Relaxed structures from a DFT study of these cases:
- Al on Si's site in RhSi (Pnma)
- Al on Rh's site in RhSi (Pnma)

They can include metastable forms and reference structures, such as a clean host or a free molecule. Learned potentials proposed many of the starting structures, and made any amorphous part.

A periodic cell (AlRh96Si95), relaxed in r2SCAN:
192
Lattice="-11.0899 9.2842 0 11.0899 9.2842 0 0 -9.2842 -12.7443" pbc="T T T"
Si 1.752 -6.973 -12.379
Si -3.784 -3.874 -12.376
Si 1.748 -3.872 -12.378
Si -9.328 -0.782 -12.385
Si -3.784 -0.768 -12.376
Si 1.748 -0.771 -12.378
Si 7.287 -0.795 -12.393
Si -3.788 2.339 -12.379
Si 1.752 2.331 -12.379
Si 7.302 2.303 -12.379
Si -3.803 5.437 -12.393
Si 1.762 5.424 -12.385
Rh 0.011 -5.434 -11.454
Rh -5.516 -2.321 -11.456
Rh 0.01 -2.321 -11.457
Rh -5.528 0.781 -11.454
Rh 0.011 0.792 -11.454
Rh 5.556 0.763 -11.454
Rh -5.534 3.879 -11.454
Rh 0.014 3.893 -11.452
Rh 5.562 3.861 -11.454
Rh 0.014 10.033 -11.452
Rh 5.542 -2.321 -11.449
Rh 0.059 6.963 -11.415
Rh -2.759 -5.433 -10.85
Rh 2.782 -5.42 -10.848
Rh -2.754 -2.321 -10.85
Rh 2.776 -2.321 -10.848
Rh 8.328 0.743 -10.848
Rh -8.301 0.767 -10.849
Rh -2.759 0.791 -10.85
Rh 2.782 0.778 -10.848
Rh -2.762 3.899 -10.848
Rh 2.789 3.875 -10.849
Rh -2.778 6.963 -10.806
Rh 2.815 6.963 -10.842
Si -1.019 -3.875 -9.929
Si -6.555 -0.773 -9.924
Si -1.019 -0.767 -9.929
Si 4.517 -0.774 -9.917
Si -6.565 2.323 -9.925
Si -1.02 2.339 -9.926
Si 4.525 2.319 -9.925
Si 10.07 2.303 -9.926
Si -6.573 5.416 -9.917
Si -1.024 5.436 -9.914
Si 4.535 5.416 -9.924
Si -1.024 8.491 -9.914
Si 1.014 -5.421 -9.196
Si -4.519 -2.321 -9.195
Si 1.012 -2.321 -9.195
Si -4.524 0.777 -9.196
Si 1.014 0.779 -9.196
Si 6.561 0.768 -9.196
Si -4.529 3.874 -9.196
Si 1.019 3.876 -9.195
Si 6.566 3.865 -9.196
Si -4.54 6.963 -9.18
Si 1.038 6.963 -9.183
Si 1.019 10.05 -9.195
Rh -2.783 -0.768 -8.274
Rh 2.755 -0.772 -8.266
Rh -8.332 2.32 -8.27
Rh -2.787 2.33 -8.272
Rh 2.758 2.322 -8.27
Rh 8.303 2.312 -8.272
Rh -8.335 5.414 -8.266
Rh -2.789 5.412 -8.254
Rh 2.765 5.411 -8.266
Rh 8.306 5.41 -8.274
Rh -2.789 8.515 -8.254
Rh 2.765 8.515 -8.266
Rh -0.015 -3.872 -7.665
Rh -5.555 -0.772 -7.665
Rh -0.015 -0.771 -7.665
Rh 5.527 -0.77 -7.657
Rh -5.56 2.322 -7.665
Rh -0.014 2.328 -7.664
Rh 5.53 2.32 -7.665
Rh -5.563 5.412 -7.657
Rh -0.012 5.419 -7.655
Rh 5.535 5.414 -7.665
Rh -0.012 8.507 -7.655
Rh -0.014 11.598 -7.664
Si -1.754 -2.321 -6.742
Si -1.754 0.778 -6.743
Si 3.789 0.774 -6.737
Si -7.301 3.868 -6.737
Si -1.752 3.87 -6.731
Si 3.792 3.866 -6.736
Si 9.336 3.864 -6.743
Si -7.302 6.963 -6.734
Si -1.755 6.963 -6.73
Si 3.793 6.963 -6.737
Si -1.752 10.057 -6.731
Si 3.792 10.06 -6.736
Si -3.789 -0.773 -6.013
Si 1.749 -0.777 -6.007
Si -3.795 2.324 -6.013
Si 1.752 2.321 -6.011
Si 7.295 2.318 -6.013
Si -9.341 5.419 -6.007
Si -3.793 5.415 -6.002
Si 1.755 5.416 -6.006
Si 7.301 5.415 -6.013
Si -3.793 8.511 -6.002
Si 1.755 8.511 -6.006
Si 1.752 11.605 -6.011
Rh 0.009 -2.321 -5.082
Rh 0.014 0.775 -5.089
Rh -5.532 3.867 -5.081
Rh 0.013 3.866 -5.079
Rh 5.555 3.87 -5.085
Rh -5.533 6.963 -5.08
Rh 0.011 6.963 -5.077
Rh 5.556 6.963 -5.084
Rh -5.532 10.059 -5.081
Rh 0.013 10.06 -5.079
Rh 5.555 10.056 -5.085
Rh 0.014 13.151 -5.089
Rh -2.761 0.784 -4.492
Rh 2.789 0.773 -4.48
Rh -8.301 3.869 -4.48
Rh -2.759 3.863 -4.473
Rh 2.784 3.866 -4.477
Rh 8.329 3.858 -4.492
Rh -8.307 6.963 -4.474
Rh -2.761 6.963 -4.47
Rh 2.782 6.963 -4.475
Rh 8.328 6.963 -4.487
Rh -2.759 10.063 -4.473
Rh 2.784 10.061 -4.477
Si 4.526 2.322 -3.55
Si 4.521 5.418 -3.552
Si 4.521 8.508 -3.552
Si 4.526 11.604 -3.55
Si -1.02 -0.774 -3.549
Si -1.022 2.317 -3.55
Si -6.559 5.416 -3.549
Si -1.019 5.414 -3.548
Si -6.559 8.51 -3.549
Si -1.019 8.512 -3.548
Si -1.022 11.609 -3.55
Si -1.02 14.7 -3.549
Si 1.029 0.783 -2.838
Si -4.524 3.861 -2.819
Si 1.018 3.865 -2.822
Si 6.56 3.869 -2.832
Si -10.077 6.963 -2.805
Si -4.522 6.963 -2.815
Si 1.014 6.963 -2.816
Si 6.569 6.963 -2.824
Si -4.524 10.065 -2.819
Si 1.018 10.061 -2.822
Si 6.56 10.057 -2.832
Si 1.029 13.143 -2.838
Rh -2.786 2.308 -1.893
Rh 2.76 2.319 -1.896
Rh -2.782 5.405 -1.893
Rh 2.752 5.414 -1.897
Rh -8.317 8.51 -1.897
Rh -2.782 8.521 -1.893
Rh 2.752 8.512 -1.897
Rh 8.275 8.537 -1.937
Rh -2.786 11.619 -1.893
Rh 2.76 11.607 -1.896
Rh -2.815 14.674 -1.937
Rh 2.773 14.701 -1.897
Rh 0.008 -0.723 -1.308
Rh -0.014 2.315 -1.291
Rh -5.548 5.41 -1.289
Rh -0.015 5.406 -1.288
Rh 5.517 5.417 -1.294
Rh -5.548 8.516 -1.289
Rh -0.015 8.521 -1.288
Rh 5.517 8.509 -1.294
Rh -5.559 11.614 -1.289
Rh -0.014 11.611 -1.291
Rh 5.531 11.596 -1.289
Rh 0.008 14.649 -1.308
Si -1.755 3.856 -0.363
Si 3.786 3.87 -0.362
Si -7.286 6.963 -0.364
Si -1.755 6.963 -0.368
Si 3.782 6.963 -0.363
Si 9.338 10.023 -0.364
Si -7.293 10.057 -0.365
Si -1.755 10.07 -0.363
Si 3.786 10.057 -0.362
Si -1.752 13.187 -0.364
Si 3.797 13.154 -0.365
Al -1.732 16.247 -0.359

A periodic cell (AlRh95Si96), relaxed in r2SCAN:
192
Lattice="-11.0899 9.2842 0 11.0899 9.2842 0 0 -9.2842 -12.7443" pbc="T T T"
Si 1.75 -6.96 -12.375
Si -3.795 -3.87 -12.373
Si 1.756 -3.867 -12.374
Si -9.33 -0.769 -12.374
Si -3.795 -0.772 -12.373
Si 1.756 -0.775 -12.374
Si 7.301 -0.773 -12.385
Si -3.791 2.323 -12.389
Si 1.75 2.318 -12.375
Si 7.299 2.319 -12.389
Si -3.789 5.415 -12.385
Si 1.76 5.411 -12.374
Rh -5.533 -2.321 -11.456
Rh 5.557 -2.321 -11.467
Rh -5.534 0.782 -11.453
Rh 0.01 3.864 -11.457
Rh 5.556 3.86 -11.453
Rh 0.014 6.963 -11.466
Rh 0.01 10.062 -11.457
Rh 0.009 -5.412 -11.446
Rh 0.012 -2.321 -11.442
Rh 0.009 0.77 -11.446
Rh 5.556 0.776 -11.449
Rh -5.534 3.866 -11.449
Rh -2.763 -5.427 -10.851
Rh -2.763 0.785 -10.851
Rh 8.329 0.771 -10.865
Rh -2.761 3.871 -10.865
Rh -2.76 6.963 -10.867
Rh 2.786 6.963 -10.852
Rh 2.781 -5.416 -10.842
Rh -2.762 -2.321 -10.835
Rh 2.784 -2.321 -10.842
Rh -8.305 0.779 -10.849
Rh 2.781 0.774 -10.842
Rh 2.785 3.863 -10.849
Si -1.018 -3.871 -9.92
Si -6.563 -0.77 -9.93
Si -1.018 -0.771 -9.92
Si 4.521 -0.775 -9.923
Si -6.564 2.326 -9.919
Si -1.017 2.325 -9.923
Si 4.525 2.316 -9.919
Si 10.073 2.317 -9.923
Si -6.569 5.417 -9.923
Si -1.015 5.417 -9.93
Si 4.527 5.412 -9.93
Si -1.015 8.51 -9.93
Si 1.017 -5.422 -9.186
Si -4.534 -2.321 -9.192
Si 1.018 -2.321 -9.18
Si -4.531 0.794 -9.199
Si 1.017 0.779 -9.186
Si 6.564 0.764 -9.198
Si 6.559 3.848 -9.199
Si -4.526 3.878 -9.198
Si 1.022 3.878 -9.2
Si -4.525 6.963 -9.204
Si 1.023 6.963 -9.204
Si 1.022 10.049 -9.2
Rh 2.756 -0.77 -8.265
Rh -2.788 -0.741 -8.276
Rh -8.326 2.318 -8.267
Rh -2.781 2.341 -8.267
Rh 2.764 2.324 -8.267
Rh 8.309 2.301 -8.267
Rh -8.334 5.412 -8.265
Rh -2.783 5.42 -8.278
Rh 2.763 5.421 -8.274
Rh 8.302 5.383 -8.276
Rh -2.783 8.506 -8.278
Rh 2.763 8.505 -8.274
Rh -5.565 -0.762 -7.664
Rh 5.529 -0.784 -7.666
Rh -5.553 2.335 -7.658
Rh -0.005 2.345 -7.664
Rh 5.536 2.307 -7.658
Rh -5.561 5.426 -7.666
Rh -0.008 5.427 -7.666
Rh 5.525 5.404 -7.664
Rh -0.008 8.5 -7.666
Rh -0.005 11.582 -7.664
Rh -0.011 -3.875 -7.637
Rh -0.011 -0.767 -7.637
Si -1.744 -2.321 -6.822
Si -1.736 0.795 -6.745
Si 3.789 0.772 -6.736
Si 9.354 3.847 -6.745
Si -7.301 3.871 -6.736
Si -1.747 3.885 -6.737
Si 3.795 3.868 -6.74
Si -7.32 6.963 -6.73
Si -1.75 6.963 -6.738
Si 3.814 6.963 -6.732
Si -1.747 10.041 -6.737
Si 3.795 10.059 -6.74
Si -3.816 -0.713 -6.059
Si 7.274 5.355 -6.059
Si 1.743 -0.767 -5.99
Si -3.786 2.348 -6.003
Si 1.763 2.34 -6.011
Si 7.304 2.294 -6.003
Si -9.347 5.409 -5.99
Si -3.798 5.428 -6.017
Si 1.768 5.427 -6.015
Si -3.798 8.498 -6.017
Si 1.768 8.499 -6.015
Si 1.763 11.586 -6.011
Rh 0.017 0.828 -5.091
Rh -5.535 3.883 -5.085
Rh 0.019 3.901 -5.083
Rh 5.565 3.86 -5.079
Rh -5.55 6.963 -5.084
Rh 0.023 6.963 -5.084
Rh 5.667 6.963 -5.07
Rh -5.535 10.043 -5.085
Rh 0.019 10.025 -5.083
Rh 5.565 10.066 -5.079
Rh 0.017 13.099 -5.091
Rh -0.123 -2.321 -5.024
Rh -2.755 0.768 -4.486
Rh 2.783 0.786 -4.474
Rh -8.307 3.857 -4.474
Rh -2.759 3.899 -4.477
Rh 2.794 3.882 -4.478
Rh 8.335 3.874 -4.486
Rh -8.347 6.963 -4.468
Rh -2.763 6.963 -4.477
Rh 2.817 6.963 -4.469
Rh -2.759 10.027 -4.477
Rh 2.794 10.045 -4.478
Al 8.367 6.963 -4.311
Si 4.531 2.311 -3.552
Si -1.013 2.363 -3.553
Si -6.575 5.419 -3.55
Si 4.535 5.404 -3.555
Si -6.575 8.507 -3.55
Si 4.535 8.523 -3.555
Si -1.013 11.563 -3.553
Si 4.531 11.615 -3.552
Si -0.93 -0.651 -3.516
Si -1.016 5.432 -3.541
Si -1.016 8.494 -3.541
Si -0.93 14.577 -3.516
Si 1.044 0.814 -2.806
Si -4.523 3.881 -2.825
Si 1.028 3.887 -2.822
Si 6.577 3.851 -2.824
Si -10.091 6.963 -2.797
Si -4.533 6.963 -2.823
Si 1.037 6.963 -2.821
Si -4.523 10.045 -2.825
Si 1.028 10.039 -2.822
Si 6.577 10.076 -2.824
Si 1.044 13.112 -2.806
Si 6.45 6.963 -2.703
Rh 8.308 8.458 -1.974
Rh -2.782 14.752 -1.974
Rh -2.777 2.334 -1.907
Rh 2.767 2.332 -1.896
Rh -2.784 5.431 -1.89
Rh 2.771 5.416 -1.894
Rh -8.333 8.512 -1.896
Rh -2.784 8.495 -1.89
Rh 2.771 8.51 -1.894
Rh -2.777 11.592 -1.907
Rh 2.767 11.595 -1.896
Rh 2.757 14.699 -1.896
Rh -0.011 -0.745 -1.277
Rh -0.009 2.353 -1.288
Rh 5.536 5.347 -1.269
Rh -5.559 5.414 -1.288
Rh -0.007 5.427 -1.283
Rh -5.559 8.512 -1.288
Rh -0.007 8.499 -1.283
Rh 5.536 8.579 -1.269
Rh -5.552 11.589 -1.294
Rh -0.009 11.573 -1.288
Rh 5.538 11.622 -1.294
Rh -0.011 14.671 -1.277
Si -1.755 3.88 -0.362
Si 3.784 3.858 -0.35
Si -7.3 6.963 -0.366
Si 3.795 6.963 -0.365
Si -1.755 10.047 -0.362
Si -7.3 10.059 -0.365
Si 3.784 10.069 -0.35
Si 9.338 10.062 -0.386
Si -1.752 13.149 -0.386
Si 3.79 13.152 -0.365
Si -1.74 16.247 -0.378
Si -1.753 6.963 -0.35
